Relaxed structures: Fm-3m LaH2(110) on Pm-3m LaMg(110)

2 cells of LaH2(110) on 2 of LaMg(110), with [1-12] along [1-11]; the film is strained by −0.8% and −0.8% in the plane and +0.5% along its normal. The learned potential PET-MAD placed the film on the substrate, for up to three pairs of terminations. DFT then relaxed up to 6 Å on each side of the interface, with the rest of the substrate held and the rest of the film rigid, and the same atoms of each slab alone.

The strained slab of Fm-3m LaH2(110) alone (24 H and 12 La atoms), relaxed in r2SCAN+rVV10:
36
Lattice="3.9634 5.6052 0 -3.9634 5.6052 0 0 0 24" pbc="T T F"
H 0.191 1.055 6.993
H 0.191 3.723 6.995
H 0.191 6.66 6.993
H 0.191 9.328 6.995
La -1.791 7.995 7.16
La 2.173 7.995 7.16
H -1.793 3.792 8.984
H 2.171 3.792 8.984
La 0.19 5.192 8.968
H -1.793 6.591 8.983
H 2.171 6.591 8.983
La 0.19 10.797 8.968
H 0.19 0.962 11.003
H 0.19 3.815 11.003
H 0.19 6.567 11.003
La -1.791 7.993 11.002
La 2.172 7.993 11.002
H 0.19 9.42 11.003
H -1.792 3.766 12.997
H 2.172 3.766 12.997
La 0.193 5.19 12.999
H -1.794 6.614 12.996
H 2.17 6.614 12.996
La 0.193 10.795 12.999
H 0.188 1.002 15.001
H 0.185 3.777 15
H 0.188 6.607 15.001
La -1.792 7.994 15.045
La 2.171 7.994 15.045
H 0.185 9.382 15
La 0.196 5.195 16.804
La 0.196 10.8 16.804
H -1.788 3.869 17.043
H 2.176 3.869 17.043
H -1.791 6.512 17.037
H 2.172 6.512 17.037
